Relaxed point defects in Si6Ge (C2)

Each is one defect in a periodic cell, named by the atoms that it adds and removes. Nearby atoms may have rearranged, and its site needn't be the most stable one. Unless it was free, the lattice is the bulk crystal's, which may come from another functional.

One Ge vacancy (Ge11Si72, charge +2), relaxed in r2SCAN:
83
Lattice="1.2267 5.3736 -8.662 -1.2267 5.3736 8.662 18.6787 2.6868 -0.0008" pbc="T T T"
Si 11.789 7.161 -8.176
Si 3.691 5.713 -7.451
Si 1.818 4.397 -6.827
Ge 7.658 6.56 -6.491
Si 18.645 8.402 -6.197
Si 4.223 7.11 -5.599
Si 16.804 7.051 -5.526
Si 9.438 7.758 -5.31
Si 6.835 4.802 -4.98
Si 14.963 8.411 -4.903
Si 11.274 6.424 -4.745
Si 19.287 9.74 -4.356
Si 8.645 3.74 -3.989
Si 5 5.734 -3.838
Si 13.098 7.503 -3.759
Si 17.505 5.742 -3.703
Si 8.551 9.205 -3.482
Si 10.399 5.001 -3.156
Si 3.099 4.388 -3.133
Si 15.689 4.408 -3.129
Si 15.716 9.777 -3.124
Si 1.25 5.724 -2.507
Si 13.916 5.743 -2.418
Si 13.92 11.092 -2.432
Ge 12.314 9.308 -2.269
Ge 12.354 3.923 -2.197
Ge 7.804 2.627 -2.06
Si 18.097 7.064 -1.853
Ge 5.322 6.833 -1.732
Si 3.681 3.021 -1.316
Si 3.577 8.391 -1.309
Si 9.659 5.796 -1.154
Si 16.264 8.423 -1.247
Si 8.106 9.74 -0.854
Si 1.852 1.68 -0.645
Si 1.765 7.03 -0.621
Si 14.513 6.993 -0.552
Si 14.46 12.348 -0.544
Si 8.045 4.303 -0.34
Si 12.643 8.288 -0.114
Si 6.142 10.864 -0.06
Si 12.578 2.882 -0.037
Si 0.006 3.023 -0.015
Si 18.643 11.108 0.006
Si 6.171 5.613 0.133
Si 10.71 7.103 0.422
Si 4.205 4.327 0.531
Si 4.237 9.646 0.535
Si 16.839 4.366 0.62
Si 16.821 9.741 0.639
Si 9.268 8.86 1.089
Si 2.42 5.728 1.232
Si 15.033 5.714 1.305
Si 14.995 11.071 1.309
Si 9.279 3.52 1.518
Ge 13.123 4.322 1.817
Si 0.573 4.373 1.833
Ge 13.055 9.703 1.797
Ge 10.759 10.633 1.944
Ge 10.878 5.301 2.036
Ge 6.37 6.555 2.333
Si 4.843 3.017 2.384
Si 4.769 8.366 2.417
Si 17.427 8.414 2.481
Si 8.316 7.782 2.972
Si 2.957 7.087 3.11
Si 15.578 7.07 3.146
Si 1.172 3.039 3.666
Si 1.173 8.444 3.682
Si 13.716 8.43 3.741
Si 5.582 4.745 3.844
Si 10.048 6.51 3.892
Si -0.613 7.066 4.337
Si 3.686 5.709 4.876
Si 11.884 7.504 4.913
Si 16.288 5.749 4.957
Si 1.845 4.356 5.492
Si 9.192 5.174 5.585
Si 0.024 5.716 6.171
Ge 4.339 6.999 6.806
Si 16.851 7.079 6.815
Si 8.142 6.323 7.314
Si 14.991 8.417 7.414

One Ge vacancy (Ge11Si72, charge -2), loosely relaxed in r2SCAN:
83
Lattice="1.2267 5.3736 -8.662 -1.2267 5.3736 8.662 18.6787 2.6868 -0.0008" pbc="T T T"
Si 3.71 5.695 -7.388
Si 1.837 4.359 -6.792
Ge 7.645 6.579 -6.443
Si 18.652 8.372 -6.177
Si 16.787 7.031 -5.528
Si 4.258 7.063 -5.498
Si 9.474 7.815 -5.375
Si 6.799 4.824 -4.917
Si 14.931 8.404 -4.924
Si 11.247 6.391 -4.781
Si 0.626 7.031 -4.329
Si 8.669 3.758 -4.018
Si 13.072 7.477 -3.777
Si 17.504 5.717 -3.698
Si 5.014 5.776 -3.647
Si 8.582 8.91 -3.246
Si 3.144 4.38 -3.114
Si 15.69 4.379 -3.135
Si 10.387 5.032 -3.103
Si 15.708 9.754 -3.13
Si 1.266 5.693 -2.475
Si 13.902 5.704 -2.438
Si 13.923 11.08 -2.44
Ge 12.308 9.314 -2.278
Ge 12.319 3.891 -2.247
Ge 7.816 2.701 -2.057
Si 18.104 7.042 -1.84
Ge 5.833 7.269 -1.821
Si 9.214 6.382 -1.633
Si 3.672 3.018 -1.267
Si 3.679 8.317 -1.302
Si 16.25 8.391 -1.245
Si 8.044 9.786 -0.821
Si 1.864 1.652 -0.601
Si 1.834 7.035 -0.616
Si 14.477 6.966 -0.565
Si 8.049 4.543 -0.483
Si 14.456 12.333 -0.546
Si 12.577 2.882 -0.079
Si 12.574 8.241 -0.136
Si 0.012 3.001 0.011
Si 0.002 8.385 0.019
Si 6.129 10.906 0.013
Si 6.073 5.667 0.073
Si 10.561 7.094 0.208
Si 10.555 1.811 0.429
Si 4.236 9.62 0.549
Si 4.242 4.314 0.589
Si 16.843 4.34 0.631
Si 16.838 9.718 0.64
Si 9.266 8.896 1.067
Si 2.438 5.707 1.253
Si 15.022 5.684 1.296
Si 14.996 11.034 1.299
Si 9.253 3.586 1.369
Ge 13.07 4.334 1.787
Ge 13.038 9.666 1.772
Si 0.595 4.356 1.862
Ge 10.812 5.364 1.905
Ge 10.76 10.66 1.903
Ge 6.389 6.493 2.336
Si 4.828 3.021 2.464
Si 4.802 8.36 2.46
Si 17.432 8.383 2.493
Si 8.321 7.786 2.951
Si 15.578 7.041 3.138
Si 2.993 7.052 3.142
Si 1.199 3.023 3.707
Si 1.199 8.408 3.733
Si 13.712 8.397 3.729
Si 10.032 6.463 3.865
Si 5.659 4.649 3.988
Si -0.603 7.042 4.348
Si 3.725 5.677 4.928
Si 11.87 7.484 4.902
Si 16.291 5.72 4.962
Si 1.862 4.335 5.56
Si 9.131 5.11 5.566
Si 0.031 5.697 6.198
Ge 4.349 7.016 6.848
Si 16.862 7.05 6.831
Si 8.107 6.334 7.293
Si 14.999 8.388 7.417

One Ge vacancy (Ge11Si72, charge -4), loosely relaxed in r2SCAN:
83
Lattice="1.2267 5.3736 -8.662 -1.2267 5.3736 8.662 18.6787 2.6868 -0.0008" pbc="T T T"
Si 11.806 7.12 -8.277
Si 3.703 5.716 -7.391
Si 1.835 4.367 -6.801
Ge 7.634 6.636 -6.418
Si 18.656 8.38 -6.175
Si 16.791 7.043 -5.529
Si 4.258 7.073 -5.49
Si 9.495 7.886 -5.455
Si 6.807 4.846 -4.915
Si 14.922 8.394 -4.919
Si 11.212 6.425 -4.765
Si 0.634 7.037 -4.32
Si 8.664 3.758 -3.986
Si 13.06 7.478 -3.76
Si 17.501 5.716 -3.703
Si 5.022 5.792 -3.634
Si 8.533 8.85 -3.414
Si 3.154 4.378 -3.13
Si 15.685 4.372 -3.138
Si 15.694 9.753 -3.13
Si 10.338 5.092 -3.05
Si 1.286 5.701 -2.469
Si 13.892 5.695 -2.436
Si 13.905 11.081 -2.438
Ge 12.286 3.894 -2.258
Ge 12.286 9.307 -2.263
Ge 7.836 2.659 -2.027
Si 18.107 7.053 -1.849
Ge 5.913 7.277 -1.815
Si 9.128 6.411 -1.553
Si 3.678 3.017 -1.276
Si 3.725 8.315 -1.302
Si 16.246 8.393 -1.245
Si 7.947 9.647 -0.756
Si 1.861 1.659 -0.613
Si 14.466 6.97 -0.564
Si 1.858 7.057 -0.617
Si 14.477 12.335 -0.553
Si 8.078 4.505 -0.463
Si 12.582 2.859 -0.094
Si 12.559 8.239 -0.115
Si 0.017 3.014 0.004
Si 6.088 5.647 0.041
Si 0.007 8.385 0.012
Si 6.152 10.931 0.078
Si 10.545 7.097 0.249
Si 4.23 9.667 0.536
Si 4.253 4.308 0.582
Si 16.848 4.344 0.63
Si 16.846 9.724 0.639
Si 9.258 8.907 1.122
Si 2.464 5.718 1.248
Si 9.32 3.535 1.321
Si 15.018 5.676 1.289
Si 15.014 11.041 1.301
Ge 13.071 4.309 1.78
Ge 13.05 9.679 1.782
Si 0.614 4.363 1.862
Ge 10.816 5.346 1.919
Ge 10.766 10.66 1.947
Ge 6.368 6.544 2.275
Si 4.804 8.411 2.427
Si 4.812 3.056 2.488
Si 17.438 8.377 2.485
Si 8.317 7.775 2.981
Si 15.578 7.04 3.13
Si 3.017 7.076 3.14
Si 1.206 3.035 3.721
Si 1.196 8.406 3.717
Si 13.71 8.387 3.729
Si 5.7 4.73 3.918
Si 10.001 6.412 3.896
Si -0.605 7.037 4.334
Si 3.757 5.691 4.918
Si 11.847 7.479 4.891
Si 16.286 5.717 4.958
Si 9.066 5.034 5.548
Si 1.895 4.347 5.566
Si 0.043 5.698 6.184
Si 16.876 7.051 6.819
Ge 4.357 6.997 6.867
Si 8.044 6.205 7.319
Si 15.016 8.387 7.413

One Ge vacancy (Ge11Si72, charge +1, atomic moments summing to 0.5 μB), loosely relaxed in r2SCAN:
83
Lattice="1.2267 5.3736 -8.662 -1.2267 5.3736 8.662 18.6787 2.6868 -0.0008" pbc="T T T"
Si 11.793 7.173 -8.183
Si 3.692 5.708 -7.433
Si 1.823 4.375 -6.826
Ge 7.635 6.564 -6.468
Si 18.654 8.391 -6.193
Si 4.227 7.077 -5.556
Si 16.804 7.048 -5.527
Si 9.437 7.761 -5.324
Si 6.791 4.813 -4.96
Si 14.958 8.41 -4.906
Si 11.266 6.43 -4.737
Si 0.62 7.041 -4.346
Si 8.618 3.746 -3.997
Si 4.968 5.723 -3.768
Si 13.095 7.507 -3.755
Si 17.509 5.732 -3.705
Si 8.553 9.219 -3.484
Si 10.387 4.991 -3.157
Si 3.104 4.36 -3.147
Si 15.695 4.403 -3.126
Si 15.713 9.773 -3.125
Si 1.262 5.707 -2.499
Si 13.921 5.743 -2.42
Si 13.921 11.099 -2.435
Ge 12.31 9.323 -2.271
Ge 12.354 3.927 -2.201
Ge 7.797 2.639 -2.05
Si 18.106 7.056 -1.856
Ge 5.561 7.029 -1.821
Si 3.663 3.015 -1.305
Si 3.626 8.358 -1.319
Si 16.268 8.413 -1.251
Si 9.625 5.798 -1.15
Si 8.109 9.767 -0.851
Si 1.85 1.663 -0.636
Si 1.803 7.038 -0.633
Si 14.512 6.99 -0.55
Si 14.465 12.347 -0.542
Si 7.985 4.326 -0.329
Si 12.64 8.292 -0.12
Si 12.583 2.884 -0.043
Si 0.006 3.015 -0.011
Si 6.137 10.872 -0.045
Si 18.657 11.087 0
Si 6.089 5.634 0.083
Si 10.696 7.124 0.416
Si 4.229 9.642 0.519
Si 4.216 4.302 0.552
Si 16.842 4.356 0.625
Si 16.828 9.729 0.637
Si 9.266 8.882 1.1
Si 2.429 5.716 1.226
Si 15.034 5.706 1.306
Si 15.003 11.063 1.307
Si 9.272 3.529 1.495
Ge 13.116 4.325 1.811
Si 0.586 4.364 1.837
Ge 13.058 9.7 1.799
Ge 10.765 10.65 1.948
Ge 10.866 5.309 2.024
Ge 6.356 6.55 2.288
Si 4.813 3.011 2.416
Si 4.767 8.376 2.413
Si 17.424 8.391 2.477
Si 8.29 7.784 2.966
Si 2.958 7.079 3.102
Si 15.576 7.057 3.146
Si 1.182 3.033 3.679
Si 1.163 8.419 3.689
Si 13.718 8.425 3.745
Si 5.578 4.754 3.842
Si 10.039 6.523 3.882
Si 18.062 9.73 4.326
Si 3.685 5.712 4.878
Si 11.879 7.51 4.907
Si 16.292 5.733 4.955
Si 1.854 4.349 5.513
Si 9.185 5.188 5.575
Si 0.023 5.706 6.174
Ge 4.33 6.999 6.818
Si 16.856 7.064 6.815
Si 8.149 6.338 7.311
Si 15.001 8.408 7.416

One Ge vacancy (Ge11Si72, charge -1, atomic moments summing to 0.4 μB), loosely relaxed in r2SCAN:
83
Lattice="1.2267 5.3736 -8.662 -1.2267 5.3736 8.662 18.6787 2.6868 -0.0008" pbc="T T T"
Si 11.796 7.191 -8.175
Si 3.711 5.69 -7.411
Si 1.833 4.364 -6.808
Ge 7.654 6.572 -6.45
Si 18.651 8.376 -6.187
Si 16.791 7.032 -5.53
Si 4.251 7.057 -5.519
Si 9.454 7.803 -5.32
Si 6.814 4.802 -4.949
Si 14.935 8.404 -4.917
Si 11.231 6.392 -4.726
Si 0.622 7.032 -4.338
Si 8.664 3.751 -4.009
Si 13.074 7.484 -3.767
Si 5.013 5.718 -3.716
Si 17.509 5.722 -3.698
Si 8.562 9.149 -3.356
Si 3.132 4.365 -3.121
Si 15.691 4.39 -3.131
Si 10.349 5.038 -3.058
Si 15.706 9.76 -3.128
Si 1.27 5.696 -2.488
Si 13.903 5.713 -2.427
Si 13.919 11.092 -2.439
Ge 12.306 9.32 -2.28
Ge 12.31 3.911 -2.222
Ge 7.81 2.681 -2.057
Ge 5.776 7.037 -1.794
Si 18.106 7.048 -1.844
Si 9.135 6.253 -1.488
Si 3.667 3.003 -1.279
Si 3.724 8.324 -1.325
Si 16.253 8.398 -1.245
Si 8.125 9.822 -0.854
Si 1.856 1.646 -0.618
Si 1.859 7.034 -0.637
Si 14.476 6.981 -0.56
Si 14.456 12.337 -0.541
Si 8.035 4.424 -0.396
Si 12.583 2.893 -0.058
Si 12.562 8.245 -0.136
Si 0.01 3.001 0.001
Si 0.015 8.385 0.005
Si 6.154 10.894 -0.023
Si 6.077 5.567 0.121
Si 10.559 7.081 0.24
Si 4.256 9.628 0.529
Si 4.2 4.287 0.59
Si 16.839 4.346 0.627
Si 16.845 9.721 0.636
Si 9.282 8.898 1.067
Si 2.423 5.707 1.242
Si 15.024 5.698 1.296
Si 14.996 11.035 1.3
Si 9.266 3.57 1.455
Ge 13.088 4.339 1.8
Ge 13.032 9.669 1.778
Si 0.585 4.356 1.851
Ge 10.833 5.359 1.935
Ge 10.751 10.658 1.948
Ge 6.39 6.516 2.318
Si 4.824 3.006 2.449
Si 4.797 8.355 2.429
Si 17.428 8.383 2.488
Si 8.32 7.799 2.946
Si 15.576 7.048 3.141
Si 2.978 7.067 3.117
Si 1.195 3.019 3.689
Si 1.188 8.414 3.714
Si 13.717 8.41 3.734
Si 5.615 4.717 3.906
Si 10.062 6.516 3.851
Si -0.603 7.038 4.342
Si 3.704 5.702 4.901
Si 11.88 7.517 4.915
Si 16.29 5.722 4.958
Si 1.874 4.33 5.534
Si 9.181 5.201 5.566
Si 0.035 5.685 6.187
Ge 4.349 7.011 6.831
Si 16.86 7.051 6.825
Si 8.157 6.384 7.307
Si 14.998 8.393 7.416

One Ge vacancy (Ge11Si72, charge -3, atomic moments summing to 0.4 μB), loosely relaxed in r2SCAN:
83
Lattice="1.2267 5.3736 -8.662 -1.2267 5.3736 8.662 18.6787 2.6868 -0.0008" pbc="T T T"
Si 3.706 5.705 -7.391
Si 1.838 4.362 -6.795
Ge 7.647 6.605 -6.432
Si 18.655 8.375 -6.177
Si 16.793 7.033 -5.529
Si 4.261 7.069 -5.499
Si 9.475 7.866 -5.402
Si 6.804 4.836 -4.916
Si 14.93 8.399 -4.923
Si 11.225 6.417 -4.772
Si 0.629 7.033 -4.326
Si 8.668 3.759 -4.004
Si 13.068 7.478 -3.771
Si 17.504 5.714 -3.7
Si 5.017 5.784 -3.645
Si 8.526 8.85 -3.279
Si 3.15 4.378 -3.117
Si 15.687 4.374 -3.138
Si 10.356 5.073 -3.075
Si 15.7 9.755 -3.131
Si 1.273 5.693 -2.473
Si 13.898 5.7 -2.44
Si 13.909 11.079 -2.44
Ge 12.298 3.899 -2.256
Ge 12.294 9.308 -2.271
Ge 7.825 2.68 -2.047
Si 18.105 7.044 -1.843
Ge 5.878 7.277 -1.83
Si 9.165 6.416 -1.593
Si 3.677 3.018 -1.266
Si 3.706 8.322 -1.307
Si 16.248 8.391 -1.246
Si 8.001 9.717 -0.787
Si 1.862 1.657 -0.607
Si 1.852 7.043 -0.621
Si 14.473 6.966 -0.565
Si 14.462 12.334 -0.552
Si 8.07 4.526 -0.479
Si 12.576 2.873 -0.09
Si 12.57 8.238 -0.124
Si 0.014 3.007 0.011
Si 0.01 8.384 0.014
Si 6.143 10.919 0.043
Si 6.091 5.664 0.058
Si 10.556 7.096 0.228
Si 10.563 1.781 0.405
Si 4.236 9.643 0.543
Si 4.254 4.319 0.586
Si 16.845 4.342 0.63
Si 16.844 9.722 0.637
Si 9.271 8.907 1.094
Si 9.28 3.56 1.347
Si 2.45 5.712 1.25
Si 15.019 5.679 1.293
Si 15.003 11.038 1.297
Ge 13.068 4.322 1.784
Ge 13.041 9.675 1.776
Si 0.602 4.362 1.862
Ge 10.812 5.354 1.909
Ge 10.763 10.668 1.929
Ge 6.381 6.519 2.314
Si 4.803 8.384 2.447
Si 4.828 3.037 2.471
Si 17.431 8.381 2.489
Si 8.324 7.785 2.964
Si 15.575 7.039 3.136
Si 3.006 7.06 3.142
Si 1.201 3.025 3.709
Si 1.203 8.408 3.728
Si 13.705 8.391 3.728
Si 10.01 6.428 3.88
Si 5.691 4.679 3.959
Si -0.599 7.04 4.343
Si 3.747 5.68 4.92
Si 11.85 7.48 4.896
Si 16.289 5.718 4.961
Si 1.88 4.342 5.555
Si 9.085 5.054 5.555
Si 0.04 5.695 6.192
Si 16.869 7.052 6.826
Ge 4.352 7.007 6.856
Si 8.076 6.271 7.302
Si 15.006 8.387 7.415

One Si vacancy (Ge12Si71, charge +2), loosely relaxed in r2SCAN:
83
Lattice="1.2267 5.3736 -8.662 -1.2267 5.3736 8.662 18.6787 2.6868 -0.0008" pbc="T T T"
Si 11.862 7.078 -8.246
Si 3.675 5.756 -7.463
Si 1.838 4.418 -6.79
Ge 7.624 6.627 -6.49
Si 18.642 8.396 -6.17
Si 4.24 7.199 -5.682
Si 9.552 7.74 -5.59
Si 16.799 7.04 -5.516
Si 6.837 4.833 -4.977
Si 14.958 8.407 -4.896
Si 11.252 6.407 -4.696
Si 0.626 7.055 -4.337
Si 8.65 3.704 -4.008
Si 4.992 5.814 -3.861
Si 8.577 9.051 -3.927
Si 17.489 5.727 -3.689
Si 13.103 7.482 -3.736
Si 15.692 4.364 -3.122
Si 3.181 4.456 -3.113
Si 10.338 5.024 -3.054
Si 15.705 9.79 -3.111
Si 1.247 5.702 -2.501
Si 13.907 5.688 -2.409
Si 13.886 11.083 -2.426
Ge 12.297 3.899 -2.218
Ge 12.311 9.262 -2.235
Ge 7.886 2.586 -2.055
Ge 7.757 7.94 -1.949
Ge 5.506 6.885 -1.777
Si 18.082 7.068 -1.849
Si 9.24 6.16 -1.3
Si 3.662 8.369 -1.313
Si 16.239 8.416 -1.242
Si 3.933 3.23 -1.148
Si 1.838 7.052 -0.674
Si 1.969 1.84 -0.592
Si 14.494 6.965 -0.546
Si 14.489 12.329 -0.547
Si 7.989 4.33 -0.404
Si 8.05 9.776 -0.407
Si 12.611 2.863 -0.071
Si 12.598 8.229 -0.086
Si 0.014 3.048 -0.009
Si 6.083 10.932 0.049
Si 5.799 5.156 0.051
Si -0.002 8.412 0.06
Si 10.622 7.072 0.387
Si 4.188 9.684 0.516
Si 16.865 4.354 0.633
Si 16.834 9.736 0.638
Si 9.368 3.503 1.324
Si 15.041 5.687 1.313
Si 2.193 5.922 1.343
Si 9.378 8.877 1.305
Si 15 11.052 1.316
Ge 13.112 4.3 1.807
Ge 13.083 9.656 1.812
Si 0.531 4.378 1.864
Ge 10.859 5.287 1.995
Ge 10.845 10.661 2.031
Ge 6.287 6.553 2.119
Si 4.847 3.147 2.24
Si 4.781 8.424 2.369
Si 17.382 8.437 2.514
Si 8.294 7.682 2.982
Si 15.568 7.04 3.167
Si 3.009 7.147 3.171
Si 1.18 3.068 3.691
Si 5.582 4.862 3.72
Si 1.167 8.464 3.744
Si 13.693 8.375 3.764
Si 10.001 6.38 3.92
Si -0.603 7.073 4.353
Si 3.721 5.732 4.909
Si 11.82 7.487 4.923
Si 16.319 5.757 4.996
Si 1.89 4.373 5.521
Si 9.112 5.002 5.585
Si 0.12 5.797 6.211
Ge 4.423 7.025 6.858
Si 16.94 7.109 6.851
Si 8.112 6.177 7.332
Si 15.029 8.391 7.438

One Si vacancy (Ge12Si71, charge -2), relaxed in r2SCAN:
83
Lattice="1.2267 5.3736 -8.662 -1.2267 5.3736 8.662 18.6787 2.6868 -0.0008" pbc="T T T"
Si 11.819 7.092 -8.214
Si 3.718 5.792 -7.472
Si 1.858 4.433 -6.841
Ge 7.601 6.636 -6.446
Si 18.675 8.416 -6.19
Si 4.333 7.244 -5.694
Si 16.818 7.061 -5.526
Si 9.542 7.737 -5.548
Si 6.823 4.832 -4.951
Si 14.964 8.416 -4.898
Si 11.237 6.421 -4.642
Si 0.671 7.084 -4.36
Si 8.63 3.72 -3.939
Si 4.972 5.841 -3.861
Si 8.573 9.033 -3.856
Si 17.523 5.738 -3.707
Si 13.109 7.494 -3.719
Si 3.166 4.421 -3.208
Si 15.705 4.394 -3.124
Si 15.731 9.803 -3.121
Si 10.291 5.057 -2.979
Si 1.302 5.737 -2.511
Si 13.911 5.7 -2.402
Si 13.913 11.095 -2.411
Ge 12.284 3.915 -2.207
Ge 12.329 9.28 -2.215
Ge 7.854 2.588 -1.997
Si 18.124 7.09 -1.867
Ge 7.662 7.905 -1.902
Ge 5.414 6.767 -1.664
Si 3.925 3.266 -1.278
Si 3.646 8.383 -1.33
Si 9.112 6.105 -1.208
Si 16.261 8.424 -1.243
Si 2.015 1.847 -0.651
Si 1.849 7.055 -0.618
Si 14.492 6.981 -0.537
Si 14.497 12.36 -0.538
Si 8.012 9.76 -0.383
Si 7.718 4.326 -0.307
Si 12.589 2.86 -0.057
Si 12.568 8.218 -0.072
Si 0.077 3.076 -0.013
Si 0.027 8.429 -0.005
Si 6.067 10.969 0.057
Si 5.191 4.794 0.199
Si 10.559 7.08 0.413
Si 4.208 9.665 0.531
Si 16.898 4.391 0.62
Si 16.863 9.76 0.631
Si 2.706 5.702 1.14
Si 9.276 3.515 1.318
Si 15.048 5.695 1.31
Si 15.017 11.057 1.31
Si 9.329 8.879 1.364
Ge 13.087 4.319 1.813
Si 0.727 4.461 1.788
Ge 13.072 9.674 1.816
Ge 10.806 5.284 2.011
Ge 6.313 6.488 2.095
Ge 10.813 10.665 2.065
Si 4.933 3.228 2.188
Si 4.818 8.392 2.397
Si 17.497 8.414 2.457
Si 2.999 7.092 3.068
Si 15.62 7.07 3.135
Si 8.238 7.686 3.053
Si 1.229 3.092 3.629
Si 1.215 8.454 3.662
Si 5.617 4.841 3.763
Si 13.719 8.389 3.761
Si 9.979 6.39 3.955
Si -0.574 7.088 4.306
Si 3.737 5.729 4.861
Si 11.828 7.491 4.929
Si 16.341 5.772 4.966
Si 1.903 4.379 5.49
Si 9.112 4.988 5.627
Si 0.128 5.812 6.175
Ge 4.372 7.005 6.796
Si 16.944 7.131 6.821
Si 8.085 6.162 7.359
Si 15.048 8.421 7.424

One Si vacancy (Ge12Si71, charge -4), loosely relaxed in r2SCAN:
83
Lattice="1.2267 5.3736 -8.662 -1.2267 5.3736 8.662 18.6787 2.6868 -0.0008" pbc="T T T"
Si 11.83 7.122 -8.237
Si 3.715 5.75 -7.463
Si 1.863 4.39 -6.841
Ge 7.595 6.644 -6.442
Si 18.687 8.399 -6.192
Si 4.294 7.144 -5.613
Si 9.568 7.782 -5.595
Si 16.823 7.059 -5.528
Si 6.818 4.832 -4.939
Si 14.954 8.414 -4.914
Si 11.236 6.438 -4.668
Si 0.667 7.062 -4.353
Si 8.631 3.772 -3.88
Si 8.637 9.102 -3.905
Si 4.978 5.805 -3.787
Si 17.546 5.735 -3.713
Si 13.099 7.51 -3.733
Si 3.164 4.372 -3.19
Si 15.723 4.406 -3.125
Si 15.718 9.79 -3.132
Si 10.301 5.119 -2.963
Si 1.311 5.712 -2.51
Si 13.92 5.718 -2.418
Si 13.919 11.109 -2.423
Ge 12.291 3.94 -2.224
Ge 12.317 9.31 -2.231
Ge 7.707 7.962 -1.993
Ge 7.836 2.722 -1.884
Si 18.129 7.081 -1.86
Ge 5.523 6.688 -1.558
Si 3.717 8.342 -1.353
Si 3.775 3.127 -1.276
Si 16.26 8.416 -1.252
Si 9.148 6.174 -1.202
Si 1.936 1.739 -0.665
Si 1.889 7.04 -0.636
Si 14.485 6.99 -0.542
Si 14.501 12.367 -0.543
Si 8.039 9.77 -0.412
Si 7.621 4.533 -0.194
Si 12.596 2.882 -0.073
Si 12.568 8.246 -0.078
Si 0.06 3.047 -0.011
Si 0.045 8.395 -0.017
Si 6.082 10.966 0.057
Si 4.726 4.603 0.336
Si 10.562 7.127 0.424
Si 4.225 9.644 0.524
Si 16.887 4.377 0.625
Si 16.868 9.746 0.623
Si 2.644 5.663 1.158
Si 9.285 3.569 1.256
Si 15.04 5.694 1.306
Si 15.032 11.06 1.303
Si 9.317 8.912 1.384
Ge 13.077 4.334 1.808
Si 0.691 4.432 1.807
Ge 13.082 9.691 1.81
Ge 6.479 6.49 1.918
Ge 10.803 5.32 2.02
Ge 10.823 10.695 2.034
Si 4.822 3.14 2.273
Si 4.911 8.363 2.368
Si 17.477 8.397 2.455
Si 3.071 7.075 3.056
Si 15.61 7.069 3.135
Si 8.231 7.747 3.119
Si 1.227 3.067 3.651
Si 5.67 4.86 3.666
Si 1.248 8.41 3.653
Si 13.735 8.411 3.759
Si 10.006 6.471 3.961
Si -0.564 7.06 4.297
Si 3.803 5.721 4.854
Si 11.858 7.522 4.923
Si 16.324 5.742 4.954
Si 1.943 4.366 5.496
Si 9.129 5.081 5.608
Si 0.107 5.742 6.154
Ge 4.383 7.022 6.811
Si 16.928 7.085 6.804
Si 8.068 6.216 7.35
Si 15.056 8.414 7.418

One Si vacancy (Ge12Si71, charge +1, atomic moments summing to 0.4 μB), loosely relaxed in r2SCAN:
83
Lattice="1.2267 5.3736 -8.662 -1.2267 5.3736 8.662 18.6787 2.6868 -0.0008" pbc="T T T"
Si 11.85 7.082 -8.236
Si 3.695 5.775 -7.461
Si 1.852 4.42 -6.817
Ge 7.606 6.627 -6.461
Si 18.656 8.398 -6.176
Si 4.256 7.189 -5.652
Si 9.543 7.743 -5.578
Si 16.807 7.047 -5.519
Si 6.832 4.822 -4.966
Si 14.958 8.408 -4.895
Si 11.248 6.414 -4.687
Si 0.634 7.057 -4.335
Si 8.643 3.693 -3.997
Si 4.978 5.803 -3.863
Si 8.59 9.061 -3.906
Si 17.499 5.729 -3.694
Si 13.102 7.487 -3.729
Si 3.183 4.428 -3.148
Si 15.696 4.373 -3.122
Si 15.714 9.791 -3.113
Si 10.324 5.027 -3.047
Si 1.267 5.698 -2.507
Si 13.908 5.692 -2.407
Si 13.898 11.086 -2.422
Ge 12.293 3.904 -2.217
Ge 12.32 9.271 -2.227
Ge 7.877 2.573 -2.048
Si 18.095 7.072 -1.854
Ge 7.741 7.939 -1.95
Ge 5.501 6.869 -1.777
Si 9.209 6.15 -1.289
Si 3.673 8.376 -1.321
Si 3.97 3.306 -1.194
Si 16.247 8.414 -1.244
Si 1.858 7.053 -0.674
Si 2.017 1.874 -0.59
Si 14.495 6.968 -0.542
Si 14.495 12.338 -0.545
Si 7.922 4.332 -0.401
Si 8.04 9.774 -0.405
Si 12.606 2.86 -0.07
Si 12.592 8.225 -0.082
Si 0.036 3.052 -0.014
Si 5.651 5.064 -0.01
Si 0.004 8.415 0.033
Si 6.085 10.958 0.059
Si 10.608 7.07 0.388
Si 4.199 9.687 0.518
Si 16.877 4.362 0.629
Si 16.841 9.74 0.635
Si 9.335 3.506 1.318
Si 15.045 5.686 1.311
Si 2.229 5.908 1.343
Si 9.364 8.873 1.314
Si 15.007 11.055 1.315
Ge 13.109 4.3 1.806
Ge 13.084 9.658 1.814
Si 0.548 4.374 1.865
Ge 10.846 5.28 1.994
Ge 10.837 10.658 2.039
Ge 6.265 6.5 2.109
Si 4.839 3.15 2.298
Si 4.798 8.412 2.365
Si 17.395 8.432 2.507
Si 8.269 7.668 2.981
Si 15.57 7.046 3.161
Si 3.026 7.142 3.172
Si 1.191 3.064 3.697
Si 1.174 8.467 3.711
Si 5.58 4.837 3.751
Si 13.695 8.379 3.767
Si 9.996 6.385 3.921
Si -0.594 7.077 4.342
Si 3.729 5.726 4.922
Si 11.82 7.487 4.925
Si 16.322 5.758 4.985
Si 1.881 4.386 5.524
Si 9.124 5.004 5.594
Si 0.13 5.827 6.223
Ge 4.401 7.03 6.847
Si 16.948 7.119 6.83
Si 8.11 6.172 7.338
Si 15.039 8.398 7.433
